Relaxed surfaces of SnFe4Se9 (P-1)

Miller indices refer to the conventional cell with roughly a = 5.8 Å, b = 5.9 Å, c = 29.2 Å, alpha = 93.8°, beta = 86.8°, gamma = 90.0°. A slab's termination, or an adsorbate's site, needn't be the most stable one. Unless it was free, the lattice is the bulk crystal's, which may come from another functional.

A (001) slab (16 Fe, 36 Se and 4 Sn atoms), relaxed in r2SCAN+rVV10:
56
Lattice="5.7702 0 0 0.0045 5.9425 0 0 0 40.6402" pbc="T T F"
Sn 3.731 0.569 7.149
Sn 0.795 3.54 7.149
Se 1.18 0.924 7.93
Se 3.346 3.894 7.93
Se 4.427 1.275 9.759
Se 0.099 4.247 9.758
Fe 0.791 0.493 10.328
Fe 3.734 3.464 10.328
Se 1.592 2.642 10.932
Se 2.937 5.614 10.932
Se 0.069 0.448 12.569
Se 4.457 3.419 12.569
Fe 0.822 2.608 13.18
Fe 3.707 5.58 13.18
Se 2.952 1.797 13.792
Se 1.576 4.768 13.792
Se 0.067 2.581 15.426
Se 4.463 5.552 15.426
Fe 3.706 1.77 16.038
Fe 0.823 4.741 16.038
Se 1.574 0.959 16.646
Se 2.953 3.93 16.646
Se 4.46 1.745 18.283
Se 0.069 4.717 18.283
Fe 0.82 0.935 18.892
Fe 3.708 3.906 18.892
Se 2.951 0.124 19.502
Se 1.576 3.095 19.501
Se 0.067 0.91 21.139
Se 4.462 3.881 21.139
Fe 3.705 0.099 21.748
Fe 0.823 3.07 21.748
Se 2.953 2.26 22.357
Se 1.579 5.231 22.357
Se 4.46 0.075 23.994
Se 0.069 3.046 23.994
Fe 3.708 2.235 24.603
Fe 0.825 5.206 24.603
Se 1.576 1.424 25.214
Se 2.955 4.395 25.215
Se 4.461 2.208 26.848
Se 0.071 5.179 26.848
Fe 0.821 1.396 27.46
Fe 3.711 4.368 27.46
Se 2.956 0.586 28.071
Se 1.575 3.557 28.071
Se 0.051 1.362 29.708
Se 4.481 4.334 29.708
Fe 3.679 0.541 30.312
Fe 0.853 3.512 30.312
Se 2.986 2.729 30.882
Se 1.549 5.7 30.882
Se 4.068 0.111 32.71
Se 0.463 3.081 32.71
Sn 0.848 0.465 33.491
Sn 3.682 3.436 33.491

A (11-1) slab (48 Fe, 108 Se and 12 Sn atoms), relaxed in r2SCAN+rVV10:
168
Lattice="8.2798 0 0 1.7301 29.3619 0 0 0 26.0205" pbc="T T F"
Se 6.338 6.188 6.98
Se 7.939 11.015 7.193
Se 6.509 14.511 7.234
Se 8.239 17.556 7.172
Se 5.279 3.297 7.336
Se 1.749 9.857 7.294
Se 3.392 7.058 7.445
Se 1.394 22.357 7.39
Se 8.19 25.454 7.352
Se 3.539 21.345 7.47
Se 5.246 18.513 7.596
Se 8.416 2.393 7.862
Fe 6.398 16.5 8.024
Sn 8.066 27.977 7.986
Fe 7.218 4.434 8.149
Se 1.068 14.011 8.171
Sn 3.757 27.905 8.257
Fe 4.763 5.326 8.397
Fe 1.391 7.772 8.429
Fe 5.423 7.813 8.375
Se 4.883 10.008 8.4
Se 3.331 12.936 8.386
Se 3.01 25.266 8.354
Fe 7.254 19.128 8.618
Se 6.698 21.354 8.632
Se 5.168 24.255 8.65
Fe 3.255 19.291 8.654
Fe 8.931 16.166 8.843
Se 0.724 5.64 9.137
Se 7.545 8.468 9.125
Fe 2.826 10.72 9.323
Fe 6.986 10.754 9.284
Se 2.658 17.166 9.317
Sn 6.232 1.84 9.394
Se 2.969 4.384 9.358
Se 6.399 13.061 9.412
Se 9.367 19.924 9.35
Fe 8.785 22.188 9.506
Se 4.894 15.888 9.629
Fe 4.607 22.077 9.555
Se 8.213 24.542 9.614
Sn 2.051 1.816 9.661
Se 6.023 27.489 9.705
Se 9.835 27.609 10.111
Se 2.352 8.627 10.248
Se 0.768 11.469 10.17
Se 6.265 4.522 10.274
Se 4.614 7.397 10.449
Fe 4.34 13.736 10.399
Fe 8.51 13.781 10.368
Se 2.565 22.911 10.425
Se 4.174 20.052 10.531
Fe 2.061 25.207 10.55
Fe 6.117 25.206 10.613
Se 7.867 16.026 10.745
Se 6.41 18.868 10.718
Fe 4.108 5.236 11.201
Se 3.868 11.597 11.23
Se 2.309 14.471 11.253
Fe 8.233 5.264 11.356
Se 7.68 7.539 11.522
Se 6.081 10.407 11.453
Fe 1.722 16.753 11.466
Se 5.666 23.064 11.461
Se 4.08 25.896 11.529
Se 0.496 2.833 11.607
Fe 5.85 16.753 11.58
Se 1.19 19.053 11.731
Se 7.88 21.904 11.686
Se 4.188 2.925 12.116
Se 2.05 5.979 12.155
Sn 8.279 28.671 12.198
Sn 4.102 28.638 12.272
Fe 1.469 8.277 12.376
Fe 5.619 8.264 12.378
Se 5.365 14.588 12.369
Se 3.795 17.47 12.418
Se 0.889 10.564 12.529
Se 7.606 13.4 12.519
Se 7.218 26.076 12.527
Fe 3.258 19.74 12.629
Fe 7.419 19.773 12.617
Se 2.682 22.038 12.789
Se 9.406 24.943 12.76
Se 3.553 9.003 13.232
Se 5.11 6.098 13.26
Fe 2.978 11.301 13.392
Fe 7.096 11.268 13.403
Se 7.297 4.965 13.494
Se 6.91 17.641 13.501
Se 5.347 20.477 13.491
Se 2.441 13.571 13.603
Fe 4.767 22.764 13.644
Fe 8.897 22.777 13.643
Sn 2.134 2.403 13.748
Se 9.15 16.453 13.651
Sn 6.236 2.37 13.823
Se 4.185 25.062 13.866
Se 2.048 28.116 13.904
Se 6.636 9.137 14.335
Se 5.046 11.988 14.29
Fe 8.665 14.288 14.44
Se 5.74 28.208 14.413
Se 2.155 5.145 14.491
Se 6.835 23.502 14.498
Se 0.569 7.977 14.56
Fe 4.514 14.288 14.555
Se 8.434 20.634 14.568
Fe 6.283 25.777 14.665
Se 3.927 16.57 14.768
Se 2.368 19.444 14.791
Fe 2.127 25.805 14.819
Se 8.106 12.173 15.303
Se 6.648 15.015 15.276
Fe 8.398 5.835 15.408
Fe 4.174 5.834 15.471
Se 2.062 10.989 15.49
Se 3.671 8.13 15.596
Fe 1.895 17.305 15.621
Se 1.622 23.644 15.572
Fe 6.005 17.26 15.652
Se 8.25 26.519 15.747
Se 3.884 22.414 15.772
Se 4.68 3.432 15.909
Se 5.468 19.572 15.851
Se 0.212 3.552 16.315
Se 6.302 6.499 16.407
Se 1.342 15.153 16.391
Sn 4.185 29.224 16.359
Fe 5.73 8.853 16.514
Fe 1.629 8.964 16.465
Se 8.117 17.98 16.608
Sn 8.283 29.201 16.627
Se 5.148 11.117 16.67
Se 3.578 13.875 16.703
Fe 3.41 20.321 16.698
Fe 7.53 20.287 16.737
Se 3.267 26.657 16.662
Se 6.97 22.573 16.895
Se 5.512 25.401 16.884
Fe 5.584 14.875 17.178
Se 1.068 6.786 17.371
Se 7.818 9.687 17.388
Fe 2.98 11.75 17.366
Fe 7.262 11.913 17.403
Se 2.905 18.105 17.635
Se 1.353 21.032 17.62
Fe 9.092 23.227 17.645
Fe 4.845 23.269 17.591
Fe 9.752 25.715 17.623
Se 3.225 5.775 17.666
Sn 2.479 3.136 17.764
Se 5.168 17.03 17.85
Fe 7.297 26.607 17.871
Sn 6.45 3.064 18.034
Fe 8.117 14.541 17.996
Se 6.1 28.648 18.158
Se 0.989 12.528 18.425
Se 4.841 8.684 18.631
Se 2.697 9.696 18.55
Se 2.843 23.983 18.576
Se 6.325 5.587 18.669
Se 4.487 21.184 18.726
Se 9.236 27.744 18.684
Se 6.276 13.485 18.848
Se 8.007 16.53 18.786
Se 6.577 20.026 18.828
Se 8.178 24.853 19.041

A (110) slab (48 Fe, 108 Se and 12 Sn atoms), relaxed in r2SCAN+rVV10:
168
Lattice="8.2798 0 0 -2.5317 29.0931 0 0 0 26.7975" pbc="T T F"
Se 6.372 4.691 7.164
Se 4.476 7.203 7.431
Se 2.241 7.96 7.507
Se 6.37 12.731 7.633
Se 1.344 20.073 7.618
Se 4.848 15.436 7.891
Se 2.599 16.52 7.868
Se 0.497 2.219 8.011
Se -1.552 21.16 7.995
Se 0.932 10.989 8.05
Se 3.009 25.016 8.216
Se 4.384 2.587 8.272
Fe -0.055 4.469 8.28
Fe 4.404 5.029 8.269
Se 5.196 23.937 8.281
Se 7.636 6.968 8.429
Sn 3.808 27.627 8.447
Sn -0.074 27.854 8.479
Fe 0.047 12.995 8.62
Fe 4.434 13.183 8.669
Se -0.329 15.366 8.882
Fe 2.301 18.499 8.894
Fe 0.499 21.883 8.936
Se 2.115 5.272 9.009
Se 3.889 10.907 9.03
Fe 4.731 21.75 9.039
Se 6.087 9.713 9.057
Fe -0.176 19.532 9.175
Se -0.017 24.106 9.269
Se 2.264 13.748 9.422
Se 6.347 18.147 9.412
Se 4.181 19.533 9.476
Fe 1.47 7.412 9.633
Fe 5.527 7.376 9.601
Sn 2.371 1.583 9.715
Se 2.594 22.374 9.822
Se -2.21 26.969 9.817
Sn 6.36 1.503 9.902
Fe 5.854 15.921 10.046
Fe 1.757 15.979 9.998
Se 0.896 9.678 10.122
Se 7.362 4.022 10.256
Se 5.174 5.222 10.311
Fe 6.134 24.545 10.412
Fe 2.089 24.588 10.381
Se 1.635 27.026 10.39
Se 3.505 8.032 10.585
Se -0.698 12.455 10.646
Se 5.379 13.731 10.61
Se 1.066 18.132 10.68
Se -0.334 21.115 10.902
Se 3.816 16.546 10.978
Se 5.673 22.331 10.972
Fe 7.092 10.222 11.139
Se 2.205 3.995 11.2
Fe 2.978 10.249 11.154
Se 4.103 25.085 11.407
Fe 3.244 18.791 11.497
Se 6.609 7.978 11.642
Fe -0.958 18.734 11.566
Se 0.562 6.768 11.693
Se 2.408 12.482 11.667
Se 2.7 21.042 12.049
Se 4.727 2.088 12.15
Se 5.045 10.834 12.103
Se 0.845 15.299 12.087
Se -1.402 16.5 12.071
Fe 0.16 4.509 12.234
Fe 4.203 4.492 12.286
Se 1.136 23.904 12.446
Se -1.056 25.055 12.419
Se 5.302 19.392 12.496
Sn -0.04 27.666 12.546
Fe 4.483 13.073 12.648
Sn 4.129 27.656 12.609
Se 0.187 2.07 12.671
Fe 0.357 13.069 12.654
Se 3.639 6.757 12.802
Fe 0.652 21.606 13.017
Fe 4.776 21.635 13.037
Se 6.318 5.087 13.232
Se 2.092 9.6 13.212
Se -0.141 10.811 13.189
Se 3.929 15.312 13.18
Se 6.568 13.657 13.618
Se 2.359 18.159 13.608
Se 0.126 19.37 13.585
Se 4.179 23.882 13.566
Fe 5.722 7.335 13.761
Fe 1.566 7.364 13.781
Se -1.421 22.213 13.996
Fe 1.86 15.9 14.143
Fe 6.015 15.897 14.149
Se 2.031 26.9 14.126
Sn 6.368 1.314 14.188
Sn 2.258 1.304 14.251
Se 5.196 9.577 14.302
Se 3.273 3.915 14.378
Se 1.081 5.066 14.351
Fe -1.985 24.478 14.511
Fe 2.058 24.461 14.563
Se 5.77 26.882 14.648
Se -0.483 7.928 14.748
Se 3.62 12.47 14.727
Se 1.373 13.671 14.71
Se 5.452 18.136 14.694
Se -0.191 16.488 15.131
Se 1.655 22.202 15.104
Fe 3.176 10.236 15.231
Se 3.889 20.992 15.156
Fe 7.253 10.179 15.3
Se 6.394 3.885 15.391
Fe -0.76 18.721 15.644
Se 0.013 24.975 15.598
Fe 3.405 18.747 15.658
Se 4.824 6.639 15.826
Se 6.681 12.423 15.82
Se 2.552 7.854 15.896
Se 1.152 10.838 16.117
Se 5.119 15.239 16.187
Se 2.915 16.515 16.151
Se -1.287 20.938 16.213
Se 0.582 1.944 16.408
Fe 0.129 4.382 16.416
Fe 4.364 4.425 16.386
Se 5.324 23.748 16.487
Se 3.135 24.947 16.541
Se 1.321 19.292 16.675
Fe 0.46 12.991 16.799
Fe 4.644 13.049 16.752
Sn 4.138 27.467 16.896
Se 4.428 2.001 16.98
Se -0.377 6.596 16.975
Sn -0.153 27.387 17.082
Fe 0.747 21.558 17.165
Fe 4.971 21.594 17.197
Se 6.316 9.437 17.322
Se 4.15 10.822 17.386
Se -0.047 15.222 17.375
Se 2.235 4.864 17.528
Fe 2.394 9.438 17.623
Se 4.41 19.257 17.74
Fe 5.766 7.22 17.758
Se 6.609 18.063 17.767
Se 0.103 23.698 17.789
Fe 1.719 7.087 17.862
Fe -0.083 10.471 17.903
Se 2.546 13.604 17.916
Fe 6.063 15.787 18.128
Fe 2.171 15.975 18.178
Sn 2.292 1.116 18.318
Sn 6.69 1.343 18.351
Se 2.862 22.002 18.369
Se 5.302 5.032 18.516
Fe 6.094 23.941 18.529
Fe 2.273 24.501 18.518
Se -2.166 26.383 18.525
Se 7.489 3.954 18.582
Se 1.286 17.98 18.747
Se 3.769 7.81 18.803
Se 1.721 26.751 18.786
Se -0.382 12.45 18.929
Se 5.65 13.533 18.907
Se 0.873 8.897 19.179
Se 4.127 16.239 19.164
Se -0.023 21.01 19.29
Se 6.022 21.767 19.367
Se 4.125 24.279 19.633

A (011) slab (32 Fe, 72 Se and 8 Sn atoms), relaxed in r2SCAN+rVV10 with the first 56 atoms held:
112
Lattice="5.7702 0 0 -1.6341 30.1409 0 0 0 24.5791" pbc="T T F"
Se -0.086 7.411 10.002
Se 1.326 10.327 10.079
Se -0.053 13.303 10.142
Se 1.323 16.279 10.202
Sn 3.719 1.921 10.3
Se -0.053 19.253 10.262
Se 1.324 22.228 10.322
Se -0.053 25.202 10.385
Se 1.307 28.187 10.455
Fe 2.043 8.151 10.624
Fe 4.961 11.129 10.703
Fe 2.078 14.105 10.765
Fe -0.807 17.079 10.825
Se 1.164 1.28 10.87
Se 2.407 5.71 10.866
Fe 2.078 20.054 10.886
Fe -0.807 23.027 10.946
Fe 2.078 26.004 11.007
Fe -0.84 28.981 11.092
Sn 4.973 5.043 11.342
Se 4.192 8.947 11.256
Se 2.832 11.931 11.327
Se 4.209 14.905 11.389
Se 2.833 17.879 11.449
Se 4.21 20.853 11.509
Se 2.833 23.83 11.569
Se 4.214 26.805 11.633
Se 2.803 29.726 11.703
Se 1.355 8.183 12.876
Se -0.055 11.104 12.946
Se 1.325 14.079 13.01
Se -0.051 17.056 13.07
Se 1.326 20.03 13.13
Sn 0.82 2.725 13.237
Se -0.051 23.004 13.19
Se 1.327 25.978 13.253
Se -0.033 28.962 13.324
Fe 4.999 8.928 13.488
Fe 2.081 11.905 13.572
Fe -0.805 14.882 13.633
Se 3.386 2.058 13.713
Se 4.628 6.488 13.709
Fe 2.08 17.855 13.693
Fe -0.805 20.83 13.754
Fe 2.081 23.804 13.814
Fe -0.802 26.78 13.876
Fe 2.115 29.758 13.955
Se 2.852 9.722 14.124
Se 4.211 12.707 14.195
Sn 2.073 5.847 14.279
Se 2.835 15.681 14.257
Se 4.212 18.656 14.317
Se 2.835 21.63 14.377
Se 4.212 24.606 14.437
Se 2.832 27.582 14.5
Se 0.109 0.357 14.577
Se 1.347 6.58 7.126
Se -0.033 9.451 7.226
Se 1.301 12.414 7.306
Se -0.028 15.39 7.365
Se 1.301 18.366 7.425
Se -0.027 21.345 7.485
Se 1.306 24.329 7.54
Se 0.003 27.343 7.622
Se 4.626 4.977 7.821
Fe 5.062 7.335 7.895
Se 3.317 0.397 7.97
Sn 0.826 1.425 8.007
Fe 2.012 10.324 7.959
Fe 5.036 13.299 8.021
Fe 2.006 16.271 8.082
Fe -0.734 19.248 8.141
Fe 2.009 22.226 8.201
Se 2.867 8.109 8.318
Fe -0.724 25.215 8.256
Se 4.202 11.088 8.372
Se 2.845 14.062 8.435
Fe 2.05 28.173 8.374
Sn 2.184 4.407 8.502
Se 4.197 17.038 8.496
Se 2.846 20.016 8.556
Se 4.202 22.999 8.615
Se 2.849 25.973 8.685
Se -1.539 28.906 8.805
Se -0.072 9.003 15.774
Se 1.309 11.936 15.894
Se -0.044 14.91 15.964
Se 1.313 17.893 16.023
Sn 3.609 3.361 16.078
Se -0.039 20.871 16.083
Se 1.314 23.847 16.144
Fe 2.109 9.736 16.205
Se -0.043 26.821 16.207
Fe 4.883 12.694 16.323
Se 1.291 29.8 16.261
Fe 2.15 15.683 16.378
Fe -0.877 18.66 16.438
Fe 2.152 21.638 16.497
Sn 4.966 6.343 16.572
Se 2.476 7.371 16.609
Fe -0.877 24.61 16.558
Fe 2.146 27.585 16.62
Fe 0.73 0.433 16.684
Se 1.167 2.791 16.758
Se 4.155 10.566 16.957
Se 2.852 13.58 17.039
Se 4.185 16.564 17.094
Se 2.857 19.543 17.155
Se 4.187 22.518 17.214
Se 2.857 25.495 17.274
Se 4.192 28.458 17.353
Se 4.446 1.188 17.453

A (1-11) slab (48 Fe, 108 Se and 12 Sn atoms), relaxed in r2SCAN+rVV10 with the first 60 atoms held:
168
Lattice="8.2861 0 0 4.0172 29.1372 0 0 0 26.5229" pbc="T T F"
Fe 3.609 9.711 11.119
Fe 7.752 9.712 11.119
Fe 3.943 18.281 11.272
Fe 8.086 18.281 11.272
Sn 6.912 0.783 11.425
Sn 2.728 0.787 11.488
Se 8.296 7.44 11.516
Se 3.762 3.406 11.63
Se 1.566 4.561 11.741
Se 8.629 16.01 11.67
Se 4.117 11.922 11.801
Se 8.937 24.523 11.799
Se 1.902 13.137 11.916
Se 5.676 9.048 12.047
Se 4.449 20.492 11.955
Se 10.522 21.709 12.073
Se 6.01 17.62 12.2
Fe 2.076 6.776 12.444
Fe 6.222 6.777 12.446
Fe 2.41 15.348 12.598
Fe 6.553 15.348 12.598
Fe 10.991 23.918 12.741
Se 6.784 4.501 12.846
Fe 6.892 23.914 12.793
Se 7.096 13.076 12.997
Se 6.33 26.322 12.956
Se 0.619 1.46 13.106
Se 2.584 8.987 13.128
Se 7.424 21.649 13.149
Se 8.655 10.203 13.243
Se 2.918 17.56 13.28
Se 4.148 6.114 13.374
Se 8.989 18.776 13.395
Se 10.954 26.303 13.416
Se 4.477 14.687 13.526
Se 5.243 1.441 13.567
Fe 4.68 3.849 13.73
Se 4.788 23.262 13.677
Fe 0.582 3.845 13.782
Fe 5.02 12.415 13.924
Fe 9.163 12.415 13.925
Fe 5.351 20.986 14.077
Fe 9.496 20.987 14.079
Se 5.563 10.143 14.323
Se 1.051 6.054 14.449
Se 5.897 18.715 14.476
Se 7.123 7.271 14.568
Se 9.671 14.627 14.606
Se 2.635 3.24 14.724
Se 7.456 15.841 14.722
Se 10.006 23.202 14.782
Se 2.944 11.753 14.853
Se 7.811 24.358 14.893
Se 3.276 20.323 15.006
Sn 8.845 26.976 15.035
Sn 4.661 26.98 15.098
Fe 3.487 9.482 15.251
Fe 7.63 9.482 15.251
Fe 3.821 18.052 15.404
Fe 7.964 18.052 15.404
Sn 2.859 2.418 7.168
Se 9.971 17.265 7.269
Se 7.984 3.77 7.387
Se 4.343 7.577 7.471
Sn 7.278 1.135 7.587
Se 5.802 4.83 7.56
Se 4.583 16.115 7.596
Se 8.375 12.253 7.68
Se 6.221 13.297 7.715
Se 4.836 24.406 7.699
Se 8.744 20.773 7.753
Se 6.475 21.782 7.833
Se 1.5 9.185 7.985
Fe 2.368 7.154 8.389
Fe 6.266 6.976 8.468
Fe 2.523 15.373 8.521
Se 2.758 4.714 8.601
Fe 6.573 15.48 8.614
Fe 9.005 18.734 8.653
Fe 6.804 23.938 8.73
Se 4.884 1.72 8.813
Se 3.085 13.193 8.772
Fe 3.218 17.684 8.845
Se 3.367 21.849 8.846
Fe 11.242 24.287 8.811
Se 10.636 26.591 8.803
Se 6.839 9.199 8.99
Se 4.647 10.362 9.079
Se 6.811 26.361 9.061
Se 8.428 6.34 9.199
Se 7.134 17.667 9.175
Se 4.96 19.048 9.2
Se 1.229 1.71 9.302
Se 8.705 14.852 9.367
Se 9.022 23.465 9.492
Fe 0.62 4.092 9.597
Fe 4.882 4.094 9.665
Fe 5.147 12.621 9.804
Fe 9.275 12.613 9.794
Fe 9.574 21.19 9.922
Fe 5.466 21.221 9.988
Se 1.534 10.343 10.151
Se 5.32 6.251 10.366
Se 3.116 7.523 10.475
Se 5.655 14.785 10.512
Se 3.381 15.995 10.522
Se 10.233 18.984 10.458
Se 6.903 3.473 10.58
Se 7.199 11.962 10.717
Se 5.966 23.366 10.71
Sn 8.832 27.132 10.689
Sn 4.778 27.166 10.7
Se 3.808 24.59 10.823
Se 7.52 20.547 10.874
Se 4.053 7.217 15.649
Se 7.765 3.173 15.7
Sn 2.74 0.631 15.833
Sn 6.795 0.597 15.823
Se 5.607 4.397 15.813
Se 4.373 15.802 15.805
Se 4.67 24.29 15.943
Se 8.192 11.768 16
Se 5.918 12.978 16.011
Se 8.456 20.24 16.048
Se 1.34 8.779 16.065
Se 6.253 21.512 16.157
Se 10.039 17.42 16.372
Fe 6.106 6.542 16.535
Fe 1.999 6.573 16.601
Fe 6.425 15.142 16.719
Fe 2.298 15.15 16.729
Fe 6.691 23.669 16.858
Fe 10.952 23.671 16.926
Se 2.55 4.298 17.031
Se 2.867 12.911 17.156
Se 10.343 26.053 17.221
Se 6.613 8.715 17.322
Se 4.439 10.096 17.347
Se 3.144 21.423 17.324
Se 6.926 17.401 17.444
Se 4.762 1.402 17.461
Se 4.733 18.564 17.533
Se 0.937 1.172 17.72
Fe 8.617 3.476 17.712
Se 8.206 5.914 17.677
Fe 8.354 10.079 17.678
Se 6.688 26.043 17.71
Fe 4.769 3.825 17.793
Se 8.488 14.57 17.751
Fe 2.567 9.029 17.87
Fe 5 12.283 17.908
Se 8.814 23.049 17.922
Fe 9.05 12.39 18.002
Fe 9.204 20.609 18.134
Fe 5.307 20.787 18.055
Se 10.073 18.578 18.538
Se 5.098 5.981 18.69
Se 6.736 3.357 18.824
Se 2.829 6.99 18.77
Se 5.352 14.466 18.808
Se 3.198 15.51 18.843
Se 6.989 11.648 18.927
Sn 4.295 26.628 18.936
Se 5.771 22.933 18.962
Se 7.229 20.186 19.052
Se 3.588 23.993 19.136
Se 1.601 10.498 19.254
Sn 8.713 25.345 19.355

A (100) slab (32 Fe, 72 Se and 8 Sn atoms), relaxed in r2SCAN+rVV10 with the first 46 atoms held:
112
Lattice="5.9425 0 0 -1.9364 29.1388 0 0 0 25.5332" pbc="T T F"
Sn 0.427 28.054 10.605
Se 4.722 12.818 10.697
Fe 3.514 24.871 10.809
Se 2.586 9.966 10.857
Fe 1.402 22.021 10.933
Se 0.454 7.115 11.021
Fe -0.732 19.17 11.095
Se 4.261 4.326 11.207
Fe 3.075 16.32 11.255
Fe 0.94 13.469 11.415
Se -0.247 25.462 11.464
Fe 4.747 10.619 11.576
Se 3.561 22.673 11.65
Fe 2.613 7.767 11.738
Se 1.429 19.823 11.814
Fe 0.501 4.917 11.862
Se -0.707 16.97 11.974
Sn 3.588 1.734 12.065
Se 3.1 14.119 12.134
Se 0.965 11.269 12.295
Se 0.926 2.528 12.368
Se 4.774 8.419 12.455
Se 2.651 5.564 12.632
Se 2.73 25.549 12.901
Se 0.591 22.751 13.031
Se 4.401 19.901 13.188
Se 2.266 17.048 13.349
Se 0.13 14.197 13.509
Sn 3.474 28.208 13.47
Fe 0.549 25.031 13.621
Se 3.937 11.346 13.669
Se 1.804 8.497 13.83
Fe 4.375 22.185 13.816
Se 0.145 27.467 13.848
Se -0.319 5.637 13.973
Fe 2.242 19.332 13.975
Fe 0.106 16.482 14.136
Fe 3.913 13.631 14.296
Fe 1.778 10.781 14.456
Se -1.604 24.476 14.459
Se 3.875 2.646 14.584
Fe -0.356 7.928 14.616
Se 2.216 21.616 14.602
Fe 3.47 5.082 14.811
Se 0.082 18.767 14.763
Se 3.889 15.916 14.923
Se 2.744 25.148 7.078
Se 0.532 22.499 7.262
Se 4.384 19.603 7.412
Se 2.244 16.746 7.571
Se 0.105 13.898 7.729
Sn 3.433 27.743 7.662
Se 3.907 11.05 7.885
Se 1.775 8.212 8.043
Fe 0.609 24.706 8.006
Se 0.142 27.077 8.003
Se -0.353 5.403 8.192
Fe 4.426 21.84 8.179
Fe 2.299 18.976 8.334
Fe 0.161 16.127 8.49
Fe 3.963 13.281 8.64
Se -1.606 24.157 8.689
Se 3.948 2.343 8.76
Fe 1.824 10.436 8.802
Se 2.218 21.282 8.81
Fe -0.315 7.6 8.965
Se 0.089 18.44 8.975
Fe 3.569 4.682 9.138
Se 3.895 15.591 9.133
Se 1.757 12.743 9.292
Sn 0.457 1.625 9.494
Se -0.382 9.901 9.457
Se 3.418 7.021 9.584
Se 1.312 4.257 9.681
Se 1.383 24.193 10.052
Se -0.745 21.362 10.232
Se 3.091 27.278 10.298
Se 3.063 18.513 10.393
Se 0.926 15.664 10.552
Sn 0.562 1.892 15.144
Se 1.764 13.059 15.066
Se -0.37 10.203 15.229
Se 3.435 7.361 15.383
Se 1.309 4.57 15.478
Se 1.364 24.565 15.813
Se -0.759 21.697 16.012
Se 3.056 18.849 16.17
Se 3.109 27.553 16.19
Se 0.924 15.994 16.327
Fe 3.572 25.196 16.445
Sn 0.455 28.199 16.396
Se 4.737 13.144 16.481
Se 2.601 10.3 16.636
Fe 1.448 22.324 16.586
Se 0.458 7.424 16.827
Fe -0.679 19.457 16.754
Fe 3.129 16.604 16.916
Se 4.289 4.659 17.034
Fe 1.001 13.751 17.064
Fe 4.809 10.904 17.222
Se -0.243 25.73 17.318
Fe 2.668 8.069 17.377
Se 3.506 23.072 17.419
Fe 0.612 5.151 17.509
Sn 3.474 2.037 17.619
Se 1.405 20.185 17.592
Se -0.73 17.323 17.754
Se 3.08 14.468 17.908
Se 0.985 2.842 18.08
Se 0.947 11.619 18.065
Se 4.757 8.779 18.227
Se 2.627 5.969 18.385
